Relaxed structures from a DFT study of Ni2B (I4/mcm)

They can include metastable forms and reference structures, such as a clean host or a free molecule. Learned potentials proposed many of the starting structures, and made any amorphous part.

A crystal (Ni2B), relaxed in rev-vdW-DF2:
{"group": "I4/mcm", "cell": {"a": 4.953, "c": 4.254}, "sites": [["B", "4a", 0, 0, 0.25], ["Ni", "8h", 0.1694, 0.3306, 0.5]]}
